Relaxed structures from a DFT study of these cases:
- bis(diethylamino)silane adsorbed on methylated amorphous SiO2 (a model of SiOCH), with 2.8 Si-CH3 and 1.4 OH per nm²
- the reaction O-H* + SiH2(NEt2)2 → O-SiH2(NEt2)* + HNEt2 (SiH2(NEt2)2 = bis(diethylamino)silane) on methylated amorphous SiO2 (a model of SiOCH), with 2.8 Si-CH3 and 1.4 OH per nm²
- the reaction O-H* + SiH2(NEt2)2 → O-SiH(NEt2)2* + H2 (SiH2(NEt2)2 = bis(diethylamino)silane) on methylated amorphous SiO2 (a model of SiOCH), with 2.8 Si-CH3 and 1.4 OH per nm²

They can include metastable forms and reference structures, such as a clean host or a free molecule. Learned potentials proposed many of the starting structures, and made any amorphous part.

A slab (C12H42N2O56Si30), relaxed in r2SCAN+rVV10 with the first 34 atoms held:
142
Lattice="12.0481 0 0 -0.1842 12.0409 0 0 0 35" pbc="T T F"
H 6.495 8.504 6
H 1.397 2.37 6.221
H 5.891 4.253 6.189
H 11.44 11.547 6.236
O 0.269 11.59 6.618
O 0.771 2.226 6.933
O 8.161 3.645 7.092
H 10.634 4.226 7.212
Si 6.606 3.958 7.436
Si 6.571 8.685 7.449
Si 0.771 0.764 7.654
O 7.192 10.182 7.744
H 2.94 4.14 7.884
Si 9.444 3.98 8.027
O 5.941 2.668 8.148
O 7.549 7.546 8.092
O 5.076 8.57 8.086
O 2.237 0.405 8.21
O 6.488 5.182 8.481
O 9.145 0.083 8.704
O 11.695 0.874 8.784
O 9.067 5.368 8.81
O 3.884 10.753 8.875
O 9.703 2.679 8.951
Si 7.654 6.183 8.968
Si 7.948 10.878 9
Si 3.326 0.06 9.346
Si 10.2 1.178 9.301
Si 4.285 9.267 9.312
O 8.806 9.659 9.647
O 2.968 8.441 9.835
O 6.863 11.426 10.101
O 5.329 9.28 10.562
O 2.308 11.819 10.685
Si 3.016 4.298 9.329
O 3.017 5.894 9.461
O 4.474 1.163 9.662
Si 5.367 2.515 9.671
O 4.383 3.745 9.99
O 1.8 3.604 10.148
O 7.309 6.461 10.517
Si 2.851 7.021 10.575
O 6.533 2.629 10.814
O 10.325 1.088 10.903
Si 9.195 9.488 11.218
O 1.407 6.786 11.281
O 11.726 3.26 11.536
O 10.664 10.047 11.504
O 4.134 7.029 11.58
Si 1.297 3.313 11.662
O 9.021 7.971 11.719
Si 7.087 11.473 11.715
Si 10.467 2.332 11.929
O 9.04 3.158 11.87
Si 4.972 8.395 11.915
Si 7.58 2.412 12.038
Si 7.68 7.089 11.95
Si 2.001 0.294 12.129
O 7.94 0.848 12.051
O 8.155 10.344 12.101
O 1.971 1.928 12.204
O 0.311 11.838 12.337
O 6.41 7.956 12.514
O 1.687 4.57 12.644
Si 1.157 6.117 12.744
O 5.853 11.297 12.746
Si 11.428 10.619 12.808
O 3.991 9.241 12.878
O 8.012 5.964 13.035
O 2.734 11.6 13.245
O 11.696 6.125 13.346
O 0.271 9.36 13.293
O 10.76 1.824 13.416
O 7.073 2.746 13.544
H 9.228 3.883 13.733
O 1.931 7.17 13.729
O 10.424 11.25 13.929
Si 3.352 10.275 13.952
Si 1.134 8.474 14.339
Si 5.954 11.258 14.41
Si 10.347 0.726 14.534
O 9.184 4.275 14.616
Si 8.51 5.763 14.573
H 7.042 9.115 14.603
O 8.77 0.98 14.812
H 8.256 10.379 14.771
Si 7.394 1.854 14.912
Si 11.309 6.462 14.93
O 2.266 9.491 14.883
O 6.224 0.729 14.963
H 2.428 2.738 15.009
O 9.72 6.796 14.968
C 7.237 10.101 15.027
O 4.516 10.731 14.95
H 1.71 1.139 15.237
H 6.239 5.449 15.43
O 0.067 7.838 15.378
H 3.454 1.381 15.47
C 2.468 1.829 15.613
H 11.479 4.136 15.731
C 7.106 6.041 15.725
H 6.819 7.094 15.689
O 11.243 1.02 15.818
H 0.912 5.065 16.037
C 11.867 5.106 16.041
H 7.147 10.03 16.114
C 7.302 2.766 16.502
H 6.395 3.366 16.579
H 11.291 10.105 16.646
H 11.315 0.476 16.667
H 8.167 3.399 16.671
H 7.362 5.801 16.757
H 0.858 10.71 16.927
H 3.214 11.669 16.946
C 2.193 2.16 17.071
H 1.231 2.674 17.143
H 11.552 5.292 17.07
H 8.845 11.676 17.132
H 7.262 2.01 17.291
H 2.952 2.865 17.438
C -0.069 10.429 17.434
H 9.245 10 17.526
H 4.852 1.554 17.594
C 3.287 0.093 17.932
H 0.664 8.453 17.854
N 2.134 0.992 17.951
C 9.044 10.984 17.953
N 11.447 11.659 18.059
H 5.409 0.047 18.305
C 4.594 0.774 18.31
C 0.191 9.275 18.392
H 8.137 10.903 18.556
H 2.901 11.319 18.634
H 11.314 8.892 18.827
C 10.196 11.475 18.814
Si 0.762 0.641 18.88
H 10.119 0.405 19.245
H 0.009 1.88 19.191
H 0.849 9.576 19.211
H 4.528 1.222 19.303
H 10.344 10.789 19.659
H 1.021 12.006 20.133

A slab (C12H42N2O56Si30), relaxed in r2SCAN+rVV10 with the first 34 atoms held:
142
Lattice="12.0481 0 0 -0.1842 12.0409 0 0 0 35" pbc="T T F"
H 6.495 8.504 6
H 1.397 2.37 6.221
H 5.891 4.253 6.189
H 11.44 11.547 6.236
O 0.269 11.59 6.618
O 0.771 2.226 6.933
O 8.161 3.645 7.092
H 10.634 4.226 7.212
Si 6.606 3.958 7.436
Si 6.571 8.685 7.449
Si 0.771 0.764 7.654
O 7.192 10.182 7.744
H 2.94 4.14 7.884
Si 9.444 3.98 8.027
O 5.941 2.668 8.148
O 7.549 7.546 8.092
O 5.076 8.57 8.086
O 2.237 0.405 8.21
O 6.488 5.182 8.481
O 9.145 0.083 8.704
O 11.695 0.874 8.784
O 9.067 5.368 8.81
O 3.884 10.753 8.875
O 9.703 2.679 8.951
Si 7.654 6.183 8.968
Si 7.948 10.878 9
Si 3.326 0.06 9.346
Si 10.2 1.178 9.301
Si 4.285 9.267 9.312
O 8.806 9.659 9.647
O 2.968 8.441 9.835
O 6.863 11.426 10.101
O 5.329 9.28 10.562
O 2.308 11.819 10.685
Si 3.018 4.299 9.329
O 3.022 5.894 9.462
O 4.474 1.163 9.661
Si 5.367 2.514 9.671
O 4.384 3.744 9.991
O 1.801 3.605 10.146
O 7.307 6.461 10.516
Si 2.85 7.021 10.575
O 6.532 2.625 10.815
O 10.324 1.088 10.902
Si 9.192 9.487 11.219
O 1.404 6.785 11.275
O 11.725 3.261 11.529
O 10.658 10.05 11.509
O 4.131 7.032 11.584
Si 1.295 3.313 11.659
O 9.019 7.969 11.719
Si 7.085 11.474 11.715
Si 10.463 2.335 11.924
O 9.037 3.161 11.862
Si 7.678 7.089 11.95
Si 4.971 8.397 11.916
Si 7.581 2.41 12.037
Si 1.999 0.296 12.128
O 7.943 0.847 12.054
O 8.149 10.341 12.102
O 1.971 1.93 12.203
O 0.306 11.846 12.33
O 6.409 7.956 12.515
O 1.68 4.57 12.642
Si 1.15 6.116 12.737
O 5.851 11.302 12.746
Si 11.426 10.627 12.808
O 3.994 9.249 12.875
O 8.007 5.96 13.033
O 11.688 6.127 13.337
O 0.278 9.371 13.289
O 2.724 11.603 13.251
O 10.752 1.833 13.412
O 7.078 2.745 13.544
H 9.232 3.883 13.747
O 1.924 7.167 13.724
O 10.429 11.259 13.935
Si 3.352 10.278 13.952
Si 1.133 8.474 14.331
Si 5.953 11.26 14.411
Si 10.356 0.738 14.538
O 9.176 4.278 14.627
Si 8.503 5.767 14.573
H 7.043 9.116 14.608
O 8.78 0.991 14.832
H 8.256 10.383 14.753
Si 7.398 1.857 14.916
Si 11.299 6.47 14.92
O 2.275 9.478 14.877
O 6.229 0.73 14.965
H 2.407 2.903 14.953
O 9.71 6.805 14.959
C 7.241 10.105 15.025
O 4.513 10.739 14.953
H 1.76 1.288 15.254
H 6.225 5.476 15.423
O 0.058 7.846 15.367
H 3.494 1.612 15.454
C 2.492 2.022 15.594
H 11.499 4.143 15.71
C 7.1 6.052 15.724
H 6.831 7.111 15.698
O 11.266 1.045 15.807
C 11.856 5.12 16.036
H 0.902 5.105 16.06
H 7.168 10.041 16.113
H -0.152 10.208 16.425
C 7.272 2.777 16.498
H 6.362 3.375 16.543
H 11.451 0.471 16.619
H 8.132 3.413 16.686
H 7.35 5.797 16.754
H 1.333 11.058 16.791
C 2.218 2.404 17.042
H 3.923 0.301 17.145
H 1.224 2.852 17.11
H 11.51 5.29 17.058
H 9.141 11.394 17.06
H 9.843 9.777 17.187
C 0.463 10.583 17.25
H 7.211 2.027 17.291
H 2.929 3.179 17.361
H 1.589 8.777 17.565
C 9.492 10.636 17.762
N 11.767 11.65 17.946
N 2.258 1.283 17.981
C 3.539 0.597 18.128
C 0.908 9.419 18.125
H 4.792 2.361 18.342
H 0.067 8.801 18.443
H 8.636 10.306 18.355
C 10.571 11.196 18.675
H 3.185 11.706 18.675
Si 0.883 0.773 18.835
H 5.521 0.876 18.948
C 4.582 1.427 18.867
H 1.43 9.77 19.018
H 12.012 1.907 19.098
H 10.354 0.019 19.215
H 10.839 10.452 19.436
H 4.235 1.672 19.873
H 1.33 0.159 20.118

A slab (C12H42N2O56Si30), relaxed in r2SCAN+rVV10 with the first 34 atoms held:
142
Lattice="12.0481 0 0 -0.1842 12.0409 0 0 0 35" pbc="T T F"
H 6.495 8.504 6
H 1.397 2.37 6.221
H 5.891 4.253 6.189
H 11.44 11.547 6.236
O 0.269 11.59 6.618
O 0.771 2.226 6.933
O 8.161 3.645 7.092
H 10.634 4.226 7.212
Si 6.606 3.958 7.436
Si 6.571 8.685 7.449
Si 0.771 0.764 7.654
O 7.192 10.182 7.744
H 2.94 4.14 7.884
Si 9.444 3.98 8.027
O 5.941 2.668 8.148
O 7.549 7.546 8.092
O 5.076 8.57 8.086
O 2.237 0.405 8.21
O 6.488 5.182 8.481
O 9.145 0.083 8.704
O 11.695 0.874 8.784
O 9.067 5.368 8.81
O 3.884 10.753 8.875
O 9.703 2.679 8.951
Si 7.654 6.183 8.968
Si 7.948 10.878 9
Si 3.326 0.06 9.346
Si 10.2 1.178 9.301
Si 4.285 9.267 9.312
O 8.806 9.659 9.647
O 2.968 8.441 9.835
O 6.863 11.426 10.101
O 5.329 9.28 10.562
O 2.308 11.819 10.685
Si 3.01 4.298 9.332
O 3.002 5.893 9.468
O 4.472 1.165 9.663
Si 5.365 2.517 9.669
O 4.38 3.747 9.989
O 1.8 3.597 10.156
O 7.312 6.466 10.516
Si 2.849 7.023 10.582
O 6.537 2.635 10.804
O 10.327 1.089 10.905
Si 9.209 9.486 11.211
O 1.412 6.793 11.302
O 10.687 10.039 11.471
O 11.73 3.257 11.558
O 4.143 7.026 11.576
Si 1.301 3.315 11.675
O 9.027 7.973 11.72
Si 7.096 11.469 11.714
Si 10.467 2.329 11.938
O 9.041 3.155 11.878
Si 4.976 8.394 11.913
Si 7.575 2.418 12.035
Si 7.684 7.094 11.951
Si 2.016 0.295 12.135
O 7.929 0.853 12.055
O 8.184 10.358 12.096
O 1.973 1.929 12.221
O 0.33 11.827 12.359
O 6.416 7.965 12.516
O 1.693 4.574 12.651
O 5.871 11.264 12.749
Si 1.163 6.121 12.765
Si 11.434 10.602 12.787
O 3.982 9.24 12.86
O 8.014 5.965 13.032
O 2.77 11.622 13.247
O 0.258 9.343 13.292
O 10.756 1.809 13.426
O 11.706 6.118 13.376
O 7.053 2.765 13.531
H 9.222 3.888 13.74
O 1.933 7.175 13.752
Si 3.368 10.277 13.943
O 10.395 11.23 13.881
Si 1.129 8.481 14.354
Si 5.971 11.249 14.413
Si 10.298 0.688 14.502
O 9.176 4.278 14.624
Si 8.509 5.77 14.574
H 8.283 10.374 14.708
O 8.747 1.011 14.803
H 7.051 9.121 14.752
O 6.199 0.735 14.931
Si 7.358 1.87 14.901
O 2.266 9.51 14.859
O 4.543 10.691 14.948
Si 11.305 6.478 14.955
O 9.714 6.807 14.964
C 7.283 10.142 15.063
H 6.231 5.463 15.421
O 0.064 7.853 15.397
H 1.867 0.393 15.64
C 7.1 6.052 15.718
H 6.819 7.107 15.675
H 2.177 2.817 15.825
H 11.497 4.155 15.761
O 11.14 0.859 15.866
H 3.536 0.759 16.004
H 11.687 0.108 16.14
C 11.832 5.137 16.097
H 0.874 5.129 16.178
H 7.276 10.178 16.156
H 2.784 7.297 16.348
C 2.524 0.778 16.425
H 0.353 10.722 16.405
C 7.238 2.773 16.491
H 6.309 3.339 16.565
C 2.131 2.217 16.738
H 8.08 3.436 16.665
H 7.346 5.817 16.754
H 4.433 7.305 16.975
H 1.114 2.27 17.129
H 11.432 5.311 17.099
H 3.569 9.576 17.149
C 3.384 7.439 17.247
H 7.225 2.014 17.277
H 2.809 2.67 17.466
H 4.972 1.104 17.648
N 2.257 11.906 17.559
Si 1.092 10.67 17.717
C 3.188 8.828 17.844
H 4.944 11.399 17.824
H 3.126 6.647 17.954
N 1.802 9.174 18.144
C 4.787 0.267 18.322
H 0.964 7.256 18.348
C 3.313 0.165 18.693
H 3.806 8.906 18.752
H 0.045 10.889 18.759
C 1.037 8.198 18.907
H 0.013 8.57 18.997
H 5.388 0.422 19.22
H 2.999 1.095 19.187
H 2.997 11.408 19.431
H 2.614 7.535 20.252
C 1.6 7.935 20.298
H 0.982 7.21 20.832
H 1.628 8.859 20.88

A slab (C12H42N2O56Si30), relaxed in r2SCAN+rVV10 with the first 34 atoms held:
142
Lattice="12.0481 0 0 -0.1842 12.0409 0 0 0 35" pbc="T T F"
H 6.495 8.504 6
H 1.397 2.37 6.221
H 5.891 4.253 6.189
H 11.44 11.547 6.236
O 0.269 11.59 6.618
O 0.771 2.226 6.933
O 8.161 3.645 7.092
H 10.634 4.226 7.212
Si 6.606 3.958 7.436
Si 6.571 8.685 7.449
Si 0.771 0.764 7.654
O 7.192 10.182 7.744
H 2.94 4.14 7.884
Si 9.444 3.98 8.027
O 5.941 2.668 8.148
O 7.549 7.546 8.092
O 5.076 8.57 8.086
O 2.237 0.405 8.21
O 6.488 5.182 8.481
O 9.145 0.083 8.704
O 11.695 0.874 8.784
O 9.067 5.368 8.81
O 3.884 10.753 8.875
O 9.703 2.679 8.951
Si 7.654 6.183 8.968
Si 7.948 10.878 9
Si 3.326 0.06 9.346
Si 10.2 1.178 9.301
Si 4.285 9.267 9.312
O 8.806 9.659 9.647
O 2.968 8.441 9.835
O 6.863 11.426 10.101
O 5.329 9.28 10.562
O 2.308 11.819 10.685
Si 3.017 4.298 9.33
O 3.011 5.893 9.47
O 4.472 1.164 9.661
Si 5.367 2.514 9.67
O 4.386 3.747 9.989
O 1.806 3.595 10.147
O 7.302 6.463 10.515
Si 2.846 7.024 10.581
O 6.532 2.622 10.815
O 10.326 1.091 10.903
Si 9.201 9.479 11.212
O 1.403 6.794 11.289
O 11.726 3.271 11.526
O 10.68 10.022 11.48
O 4.131 7.034 11.586
Si 1.297 3.316 11.662
O 9.017 7.965 11.718
Si 7.095 11.467 11.714
Si 10.466 2.345 11.918
O 9.035 3.162 11.858
Si 7.672 7.091 11.949
Si 4.967 8.402 11.919
Si 7.581 2.409 12.036
Si 2.002 0.293 12.132
O 7.941 0.845 12.062
O 8.17 10.344 12.096
O 1.959 1.928 12.21
O 0.314 11.826 12.33
O 6.406 7.961 12.518
O 1.689 4.575 12.638
O 5.864 11.274 12.745
Si 1.157 6.12 12.752
Si 11.421 10.612 12.789
O 3.98 9.251 12.872
O 8.002 5.96 13.03
O 0.245 9.358 13.319
O 2.735 11.615 13.259
O 10.757 1.847 13.41
O 11.7 6.113 13.365
O 7.083 2.748 13.544
O 1.924 7.176 13.738
H 9.228 3.876 13.763
O 10.377 11.264 13.857
Si 3.349 10.281 13.959
Si 1.127 8.478 14.355
Si 5.961 11.245 14.409
Si 10.35 0.726 14.502
O 9.16 4.277 14.64
Si 8.5 5.77 14.569
H 7.069 9.108 14.662
H 8.272 10.39 14.752
O 6.241 0.719 14.946
O 8.793 1.011 14.855
Si 7.394 1.857 14.913
Si 11.302 6.463 14.943
O 2.261 9.497 14.883
O 9.711 6.804 14.95
C 7.262 10.112 15.043
O 4.526 10.718 14.951
H 6.219 5.485 15.402
O 0.069 7.829 15.399
C 7.093 6.056 15.717
H 6.823 7.115 15.704
O 11.314 0.949 15.761
H 11.43 4.14 15.762
H 0.856 5.06 16.124
C 11.813 5.109 16.079
H 7.199 10.083 16.135
H 10.256 9.969 16.254
C 7.235 2.774 16.497
H 6.337 3.392 16.512
H 11.199 0.425 16.599
H 8.101 3.393 16.715
H 7.335 5.787 16.745
H 8.911 8.206 16.997
H 11.454 5.311 17.092
H 7.127 2.024 17.285
H 0.361 9.899 17.52
Si 10.931 10.026 17.567
H 8.708 11.553 17.621
H 0.101 2.074 17.934
H 9.426 1.125 18.028
H 9.265 6.938 18.142
C 9.061 8.014 18.062
N 10.718 11.669 18.138
C 9.514 0.074 18.328
H 6.953 7.736 18.467
N 10.228 8.772 18.492
H 7.515 9.398 18.686
C 7.784 8.349 18.825
H 0.625 11.857 18.794
C 11.941 1.752 18.955
H 0.245 7.044 19.02
C 11.881 0.233 19.051
H 11.006 2.217 19.275
H 0.684 2.129 19.606
H 10.816 6.249 19.576
C 8.791 11.933 19.741
H 7.912 0.136 19.773
C 11.512 7.064 19.782
C 10.807 8.416 19.78
H 7.89 8.168 19.897
H 11.529 9.193 20.054
H 8.916 10.9 20.073
H 11.494 11.984 20.091
H 9.485 0.544 20.452
H 10.039 8.436 20.566
H -0.08 6.869 20.755

A slab (C12H42N2O56Si30), relaxed in r2SCAN+rVV10 with the first 34 atoms held:
142
Lattice="12.0481 0 0 -0.1842 12.0409 0 0 0 35" pbc="T T F"
H 6.495 8.504 6
H 1.397 2.37 6.221
H 5.891 4.253 6.189
H 11.44 11.547 6.236
O 0.269 11.59 6.618
O 0.771 2.226 6.933
O 8.161 3.645 7.092
H 10.634 4.226 7.212
Si 6.606 3.958 7.436
Si 6.571 8.685 7.449
Si 0.771 0.764 7.654
O 7.192 10.182 7.744
H 2.94 4.14 7.884
Si 9.444 3.98 8.027
O 5.941 2.668 8.148
O 7.549 7.546 8.092
O 5.076 8.57 8.086
O 2.237 0.405 8.21
O 6.488 5.182 8.481
O 9.145 0.083 8.704
O 11.695 0.874 8.784
O 9.067 5.368 8.81
O 3.884 10.753 8.875
O 9.703 2.679 8.951
Si 7.654 6.183 8.968
Si 7.948 10.878 9
Si 3.326 0.06 9.346
Si 10.2 1.178 9.301
Si 4.285 9.267 9.312
O 8.806 9.659 9.647
O 2.968 8.441 9.835
O 6.863 11.426 10.101
O 5.329 9.28 10.562
O 2.308 11.819 10.685
Si 3.011 4.293 9.331
O 2.989 5.885 9.49
O 4.472 1.165 9.663
Si 5.367 2.516 9.672
O 4.382 3.746 9.991
O 1.797 3.57 10.13
O 7.302 6.462 10.517
Si 2.837 7.03 10.589
O 6.531 2.627 10.819
O 10.324 1.076 10.902
Si 9.2 9.475 11.213
O 1.39 6.829 11.297
O 11.716 3.253 11.528
O 10.681 10.016 11.479
Si 1.284 3.313 11.646
O 4.122 7.039 11.593
O 9.011 7.963 11.721
Si 7.095 11.465 11.714
Si 10.464 2.321 11.927
O 9.045 3.152 11.86
Si 4.961 8.407 11.921
Si 7.586 2.409 12.037
Si 7.662 7.09 11.955
Si 2.002 0.298 12.128
O 7.939 0.843 12.056
O 8.179 10.35 12.097
O 1.952 1.933 12.216
O 0.315 11.826 12.326
O 6.4 7.971 12.517
O 1.663 4.591 12.597
O 5.866 11.267 12.745
Si 1.141 6.135 12.75
Si 11.443 10.592 12.778
O 3.971 9.262 12.868
O 7.971 5.966 13.048
H 3.947 3.826 13.27
O 0.294 9.346 13.273
O 2.732 11.632 13.266
O 10.767 1.801 13.413
O 11.69 6.13 13.369
O 7.115 2.75 13.548
O 1.931 7.165 13.75
H 9.214 3.914 13.752
O 10.432 11.226 13.893
Si 3.351 10.291 13.96
H 4.323 2.373 14.197
C 4.168 3.452 14.269
Si 1.139 8.477 14.352
Si 5.97 11.243 14.411
Si 10.329 0.684 14.506
H 5.107 3.903 14.588
O 9.173 4.306 14.634
Si 8.49 5.792 14.586
H 7.03 9.096 14.724
H 8.268 10.345 14.71
O 8.787 0.982 14.839
O 6.244 0.723 14.931
Si 7.404 1.856 14.92
H 2.117 3.33 14.921
Si 11.282 6.499 14.944
O 9.695 6.846 14.935
O 2.263 9.508 14.885
O 4.525 10.735 14.951
C 7.264 10.11 15.051
C 3.054 3.803 15.244
H 2.879 4.883 15.211
O 0.056 7.866 15.384
H 2.095 1.195 15.519
H 6.227 5.511 15.512
H 11.475 4.174 15.742
C 7.123 6.071 15.78
H 6.864 7.132 15.791
H 0.017 0.638 15.944
O 11.139 0.883 15.889
C 11.77 5.159 16.104
H 7.247 10.132 16.143
H 4.413 1.641 16.322
H 0.803 5.174 16.259
C 7.279 2.757 16.508
C 2.338 1.159 16.586
N 3.346 3.445 16.626
H 6.379 3.37 16.562
H 8.149 3.376 16.708
H 2.542 0.117 16.844
H 7.409 5.793 16.795
C 3.557 2.025 16.889
H 11.3 5.319 17.077
H 1.477 1.509 17.162
H 3.24 5.889 17.217
H 7.203 1.999 17.292
H 3.806 1.917 17.949
Si 3.651 4.602 17.854
H 1.081 3.713 18.304
H 5.075 4.712 18.291
H 0.803 6.073 19.068
C 1.391 4.004 19.312
N 2.836 4.203 19.305
H 11.583 5.037 19.746
C 0.609 5.24 19.746
H 1.139 3.157 19.962
H 4.393 2.194 20.439
H 4.445 4.666 20.542
C 3.485 4.149 20.608
H 0.886 5.554 20.754
C 3.713 2.726 21.107
H 2.778 2.164 21.152
H 2.891 4.707 21.342
H 4.15 2.731 22.108

A slab (C12H42N2O56Si30), relaxed in r2SCAN+rVV10 with the first 34 atoms held:
142
Lattice="12.0481 0 0 -0.1842 12.0409 0 0 0 35" pbc="T T F"
H 6.495 8.504 6
H 1.397 2.37 6.221
H 5.891 4.253 6.189
H 11.44 11.547 6.236
O 0.269 11.59 6.618
O 0.771 2.226 6.933
O 8.161 3.645 7.092
H 10.634 4.226 7.212
Si 6.606 3.958 7.436
Si 6.571 8.685 7.449
Si 0.771 0.764 7.654
O 7.192 10.182 7.744
H 2.94 4.14 7.884
Si 9.444 3.98 8.027
O 5.941 2.668 8.148
O 7.549 7.546 8.092
O 5.076 8.57 8.086
O 2.237 0.405 8.21
O 6.488 5.182 8.481
O 9.145 0.083 8.704
O 11.695 0.874 8.784
O 9.067 5.368 8.81
O 3.884 10.753 8.875
O 9.703 2.679 8.951
Si 7.654 6.183 8.968
Si 7.948 10.878 9
Si 3.326 0.06 9.346
Si 10.2 1.178 9.301
Si 4.285 9.267 9.312
O 8.806 9.659 9.647
O 2.968 8.441 9.835
O 6.863 11.426 10.101
O 5.329 9.28 10.562
O 2.308 11.819 10.685
Si 3.016 4.298 9.329
O 3.02 5.894 9.46
O 4.474 1.163 9.662
Si 5.367 2.514 9.671
O 4.383 3.744 9.991
O 1.8 3.604 10.148
O 7.309 6.461 10.517
Si 2.852 7.021 10.573
O 6.534 2.631 10.813
O 10.325 1.088 10.902
Si 9.195 9.488 11.219
O 1.408 6.783 11.277
O 11.727 3.259 11.536
O 10.663 10.047 11.507
O 4.135 7.029 11.58
Si 1.297 3.312 11.662
O 9.021 7.971 11.719
Si 7.087 11.474 11.715
Si 10.467 2.332 11.929
O 9.04 3.159 11.869
Si 4.973 8.395 11.916
O 7.94 0.849 12.049
Si 7.581 2.413 12.036
Si 7.681 7.09 11.95
Si 2 0.292 12.13
O 8.154 10.344 12.102
O 1.971 1.927 12.204
O 0.31 11.838 12.339
O 6.411 7.957 12.515
O 1.688 4.569 12.643
Si 1.158 6.116 12.74
O 5.853 11.298 12.746
Si 11.427 10.619 12.811
O 3.993 9.239 12.88
O 8.012 5.965 13.036
O 2.733 11.596 13.244
O 11.696 6.124 13.34
O 0.27 9.36 13.298
O 10.76 1.824 13.415
O 7.075 2.749 13.542
H 9.223 3.883 13.727
O 1.931 7.168 13.727
O 10.424 11.25 13.933
Si 3.352 10.273 13.953
Si 1.134 8.471 14.34
Si 5.952 11.262 14.411
Si 10.345 0.728 14.535
O 9.187 4.273 14.611
Si 8.512 5.762 14.574
H 7.045 9.121 14.605
O 8.766 0.978 14.807
H 8.254 10.389 14.791
Si 7.393 1.856 14.91
Si 11.31 6.456 14.926
O 2.267 9.486 14.884
O 6.22 0.735 14.959
H 2.456 2.717 14.99
O 9.722 6.793 14.969
C 7.233 10.106 15.036
O 4.514 10.735 14.952
H 1.65 1.166 15.253
H 3.412 1.305 15.434
H 6.242 5.445 15.441
O 0.069 7.83 15.378
C 2.459 1.811 15.601
H 11.512 4.12 15.691
C 7.111 6.037 15.73
H 6.826 7.091 15.699
O 11.235 1.026 15.82
H 0.916 5.077 16.049
C 11.871 5.093 16.027
H 7.133 10.031 16.121
C 7.309 2.765 16.502
H 6.406 3.368 16.588
H 11.372 10.118 16.608
H 11.33 0.475 16.666
H 8.18 3.394 16.665
H 7.374 5.794 16.76
H 0.926 10.753 16.897
H 3.143 11.578 16.971
C 2.252 2.169 17.064
H 11.527 5.252 17.052
H 8.872 11.683 17.142
H 1.318 2.727 17.168
H 7.273 2.008 17.289
H 4.895 1.417 17.351
H 3.057 2.842 17.392
C 0.004 10.449 17.4
H 9.317 10.002 17.458
H 0.806 8.497 17.812
C 3.297 0.076 17.926
C 9.1 10.962 17.929
N 2.178 1.016 17.962
N 11.495 11.662 18.034
C 4.649 0.73 18.16
H 5.244 12.006 18.18
C 0.288 9.292 18.349
H 8.205 10.834 18.54
H 2.934 11.362 18.699
H 11.417 8.866 18.756
C 10.253 11.443 18.794
Si 0.785 0.668 18.865
H 4.665 1.278 19.105
H 0.021 1.909 19.138
H 0.913 9.609 19.186
H 10.167 0.358 19.254
H 10.419 10.738 19.62
H 1.201 0.009 20.137

A slab (C8H31NO56Si30), relaxed in r2SCAN+rVV10 with the first 34 atoms held:
126
Lattice="12.0481 0 0 -0.1842 12.0409 0 0 0 35" pbc="T T F"
H 6.495 8.504 6
H 1.397 2.37 6.221
H 5.891 4.253 6.189
H 11.44 11.547 6.236
O 0.269 11.591 6.618
O 0.771 2.226 6.933
O 8.161 3.645 7.092
H 10.633 4.226 7.212
Si 6.606 3.958 7.436
Si 6.571 8.685 7.449
Si 0.771 0.764 7.654
O 7.192 10.182 7.743
H 2.94 4.14 7.884
Si 9.444 3.98 8.027
O 5.941 2.668 8.147
O 7.549 7.546 8.092
O 5.076 8.57 8.086
O 2.237 0.405 8.21
O 6.488 5.182 8.481
O 9.145 0.083 8.704
O 11.695 0.874 8.784
O 9.067 5.368 8.81
O 3.884 10.753 8.875
O 9.703 2.679 8.951
Si 7.654 6.183 8.968
Si 7.948 10.878 9.001
Si 3.326 0.06 9.346
Si 10.2 1.178 9.301
Si 4.285 9.267 9.312
O 8.806 9.659 9.647
O 2.968 8.441 9.835
O 6.863 11.426 10.101
O 5.329 9.28 10.562
O 2.308 11.819 10.685
Si 3.012 4.296 9.33
O 3.007 5.891 9.465
O 4.473 1.164 9.662
Si 5.364 2.516 9.667
O 4.382 3.746 9.989
O 1.802 3.589 10.149
O 7.311 6.461 10.518
Si 2.848 7.022 10.576
O 6.538 2.633 10.8
O 10.323 1.089 10.905
Si 9.202 9.487 11.215
O 1.404 6.788 11.282
O 11.73 3.256 11.547
O 10.679 10.032 11.496
O 4.137 7.027 11.576
Si 1.302 3.308 11.667
O 9.021 7.972 11.719
Si 7.089 11.471 11.714
Si 10.465 2.335 11.93
O 9.038 3.159 11.872
Si 4.972 8.395 11.915
Si 7.573 2.419 12.031
Si 7.68 7.092 11.952
Si 2.008 0.287 12.136
O 7.926 0.853 12.06
O 8.174 10.356 12.097
O 1.969 1.922 12.219
O 0.317 11.828 12.34
O 6.412 7.961 12.515
O 1.693 4.57 12.638
Si 1.158 6.115 12.745
O 5.858 11.272 12.741
Si 11.428 10.612 12.804
O 3.985 9.238 12.871
O 8.014 5.97 13.039
O 2.748 11.598 13.247
O 0.249 9.358 13.332
O 10.752 1.827 13.425
O 11.7 6.113 13.356
O 7.05 2.776 13.524
H 9.203 3.889 13.747
O 1.931 7.168 13.727
O 10.391 11.259 13.893
Si 3.358 10.267 13.957
Si 1.138 8.466 14.357
Si 5.951 11.263 14.407
Si 10.28 0.718 14.505
O 9.156 4.275 14.631
Si 8.506 5.776 14.581
H 7.054 9.141 14.717
H 8.27 10.411 14.722
O 8.73 1.021 14.809
O 6.184 0.749 14.917
Si 7.34 1.884 14.897
Si 11.314 6.452 14.941
O 2.281 9.472 14.882
O 9.726 6.797 14.971
O 4.528 10.71 14.953
C 7.267 10.157 15.053
H 1.015 11.842 15.332
H 6.228 5.5 15.435
O 0.086 7.814 15.4
H 11.425 4.128 15.746
C 7.106 6.073 15.733
H 6.84 7.132 15.707
O 11.095 0.89 15.879
H 0.884 5.014 16.055
C 11.842 5.086 16.054
H 7.236 10.173 16.145
H 10.554 10.135 16.295
Si 0.422 0.251 16.518
C 7.205 2.785 16.487
H 6.297 3.386 16.531
H 8.065 3.415 16.692
H 7.358 5.82 16.763
H 11.527 5.285 17.081
H 1.195 1.284 17.246
H 7.133 2.025 17.269
C 10.805 10.117 17.361
H 11.166 9.102 17.554
N 11.875 11.076 17.631
H 2.459 10.123 17.736
H 9.129 11.368 17.91
H 8.799 9.626 18.011
H 1.324 8.819 18.07
C 9.553 10.399 18.181
C 1.755 9.736 18.476
C 0.67 10.765 18.778
H 1.132 11.691 19.133
H 9.779 10.416 19.249
H 2.312 9.478 19.38
H 0.032 10.408 19.595
